Relaxed structures from a DFT study of the hcp Ru(0001) / 4 atomic planes of hcp Ti(0001) / fcc Rh(111) junction

They can include metastable forms and reference structures, such as a clean host or a free molecule. Learned potentials proposed many of the starting structures, and made any amorphous part.

One of the parted halves (Ru80Ti52, net moment 14.6 μB), relaxed in r2SCAN with the first 32 atoms held:
132
Lattice="10.7172 0 0 -5.3586 9.2814 0 0 0 42" pbc="T T F"
Ru 0 1.547 6.5
Ru 2.679 1.547 6.5
Ru 5.359 1.547 6.5
Ru 8.038 1.547 6.5
Ru -1.34 3.867 6.5
Ru 1.34 3.867 6.5
Ru 4.019 3.867 6.5
Ru 6.698 3.867 6.5
Ru -2.679 6.188 6.5
Ru 0 6.188 6.5
Ru 2.679 6.188 6.5
Ru 5.359 6.188 6.5
Ru -4.019 8.508 6.5
Ru -1.34 8.508 6.5
Ru 1.34 8.508 6.5
Ru 4.019 8.508 6.5
Ru 0 0 8.642
Ru 2.679 0 8.642
Ru 5.359 0 8.642
Ru 8.038 0 8.642
Ru -1.34 2.32 8.642
Ru 1.34 2.32 8.642
Ru 4.019 2.32 8.642
Ru 6.698 2.32 8.642
Ru -2.679 4.641 8.642
Ru 0 4.641 8.642
Ru 2.679 4.641 8.642
Ru 5.359 4.641 8.642
Ru -4.019 6.961 8.642
Ru -1.34 6.961 8.642
Ru 1.34 6.961 8.642
Ru 4.019 6.961 8.642
Ru 0 1.549 10.787
Ru 8.036 1.548 10.786
Ru 2.67 1.555 10.782
Ru 5.35 1.554 10.787
Ru -1.334 3.863 10.784
Ru 1.345 3.87 10.789
Ru 4.018 3.869 10.784
Ru 6.695 3.858 10.785
Ru -2.682 6.176 10.772
Ru 0.01 6.189 10.768
Ru 2.69 6.191 10.783
Ru 5.358 6.179 10.788
Ru -4.027 8.503 10.779
Ru -1.346 8.512 10.765
Ru 1.341 8.516 10.778
Ru 4.02 8.507 10.786
Ru 2.66 0.008 12.88
Ru 5.343 0.007 12.888
Ru 8.037 0 12.909
Ru -1.34 2.322 12.914
Ru 1.334 2.339 12.923
Ru 4 2.324 12.921
Ru 6.682 2.307 12.921
Ru 5.365 4.627 12.931
Ru 8.038 4.619 12.895
Ru 0.013 4.654 12.898
Ru 2.686 4.657 12.924
Ru 6.706 6.943 12.895
Ru -1.336 6.956 12.869
Ru 1.359 6.975 12.886
Ru 4.041 6.96 12.92
Ru -5.355 9.278 12.91
Ru -2.6 6.118 15.032
Ru 0.037 6.275 15.016
Ru -1.425 8.481 14.98
Ru -0.026 1.527 15.078
Ru 2.609 1.528 15.105
Ru 5.28 1.528 15.108
Ru 8.053 1.543 15.089
Ru 6.721 3.82 15.103
Ru -1.279 3.855 15.08
Ru 1.347 3.927 15.118
Ru 4.008 3.872 15.067
Ru 5.406 6.147 15.102
Ru 2.71 6.249 15.089
Ru -4.048 8.455 15.076
Ru 4.015 8.54 15.095
Ru 1.306 8.575 15.067
Ti 6.485 1.559 17.221
Ti 3.578 2.256 17.23
Ti 0.638 2.844 17.225
Ti 8.381 3.697 17.246
Ti 5.528 4.4 17.222
Ti 2.668 5.01 17.227
Ti -0.263 5.636 17.244
Ti -3.213 6.613 17.238
Ti 4.679 7.246 17.212
Ti 1.881 7.824 17.246
Ti -0.866 8.702 17.232
Ti 1.508 0.133 17.261
Ti 9.281 0.799 17.301
Ti 3.109 0.543 19.512
Ti 0.231 1.257 19.55
Ti 8.044 2.012 19.549
Ti 5.171 2.7 19.503
Ti 2.267 3.401 19.508
Ti -0.603 4.078 19.537
Ti 7.226 4.857 19.512
Ti 4.324 5.564 19.493
Ti 1.428 6.263 19.516
Ti -1.44 6.983 19.485
Ti -4.367 7.706 19.54
Ti 3.491 8.398 19.542
Ti 0.659 9.154 19.528
Ti 1.452 0.081 21.922
Ti 9.279 0.793 21.928
Ti 6.392 1.502 21.92
Ti 3.505 2.221 21.903
Ti 0.618 2.941 21.924
Ti 8.453 3.65 21.922
Ti 5.573 4.364 21.902
Ti 2.683 5.08 21.904
Ti -0.21 5.788 21.901
Ti -3.084 6.513 21.902
Ti 4.75 7.223 21.919
Ti 1.86 7.934 21.916
Ti -1.018 8.643 21.896
Ti 3.11 0.555 24.081
Ti 0.215 1.269 24.097
Ti 8.041 1.989 24.097
Ti 5.157 2.705 24.08
Ti 2.278 3.41 24.084
Ti -0.615 4.133 24.097
Ti 7.214 4.851 24.083
Ti 4.329 5.552 24.08
Ti 1.441 6.261 24.081
Ti -1.438 6.985 24.078
Ti -4.321 7.694 24.095
Ti 3.503 8.407 24.096
Ti 0.62 9.12 24.093

One of the parted halves (Rh80), relaxed in r2SCAN with the first 32 atoms held:
80
Lattice="10.7172 0 0 -5.3586 9.2814 0 0 0 42" pbc="T T F"
Rh 1.217 1.906 32.873
Rh 3.897 1.906 32.873
Rh 6.576 1.906 32.873
Rh 9.255 1.906 32.873
Rh -0.122 4.226 32.873
Rh 2.557 4.226 32.873
Rh 5.236 4.226 32.873
Rh 7.915 4.226 32.873
Rh -1.462 6.546 32.873
Rh 1.217 6.546 32.873
Rh 3.897 6.546 32.873
Rh 6.576 6.546 32.873
Rh -2.802 8.867 32.873
Rh -0.122 8.867 32.873
Rh 2.557 8.867 32.873
Rh 5.236 8.867 32.873
Rh -0.122 1.132 35.071
Rh 2.557 1.132 35.071
Rh 5.236 1.132 35.071
Rh 7.915 1.132 35.071
Rh -1.462 3.453 35.071
Rh 1.217 3.453 35.071
Rh 3.897 3.453 35.071
Rh 6.576 3.453 35.071
Rh -2.802 5.773 35.071
Rh -0.122 5.773 35.071
Rh 2.557 5.773 35.071
Rh 5.236 5.773 35.071
Rh -4.141 8.093 35.071
Rh -1.462 8.093 35.071
Rh 1.217 8.093 35.071
Rh 3.897 8.093 35.071
Rh 1.215 1.906 26.333
Rh 3.894 1.906 26.332
Rh 6.574 1.906 26.333
Rh 9.253 1.906 26.333
Rh -0.124 4.227 26.333
Rh 2.556 4.227 26.332
Rh 5.233 4.226 26.332
Rh 7.913 4.227 26.333
Rh -1.464 6.547 26.333
Rh 1.216 6.547 26.333
Rh 3.894 6.547 26.332
Rh 6.574 6.547 26.334
Rh -2.804 8.867 26.334
Rh -0.124 8.867 26.333
Rh 2.555 8.868 26.333
Rh 5.235 8.868 26.334
Rh -0.122 1.132 28.489
Rh 2.558 1.132 28.491
Rh 5.237 1.132 28.491
Rh 7.916 1.133 28.491
Rh -1.461 3.453 28.492
Rh 1.218 3.453 28.49
Rh 3.897 3.452 28.491
Rh 6.577 3.453 28.49
Rh -2.801 5.773 28.491
Rh -0.122 5.773 28.49
Rh 2.558 5.773 28.489
Rh 5.237 5.773 28.491
Rh -4.14 8.093 28.49
Rh -1.461 8.093 28.492
Rh 1.218 8.093 28.49
Rh 3.897 8.093 28.492
Rh 1.218 0.359 30.684
Rh 3.896 0.359 30.684
Rh 6.576 0.359 30.684
Rh 9.255 0.359 30.684
Rh -0.122 2.679 30.684
Rh 2.557 2.679 30.684
Rh 5.236 2.679 30.684
Rh 7.916 2.679 30.684
Rh -1.462 4.999 30.685
Rh 1.217 5 30.684
Rh 3.897 4.999 30.684
Rh 6.576 5 30.684
Rh -2.801 7.32 30.685
Rh -0.122 7.32 30.684
Rh 2.557 7.319 30.684
Rh 5.236 7.32 30.684
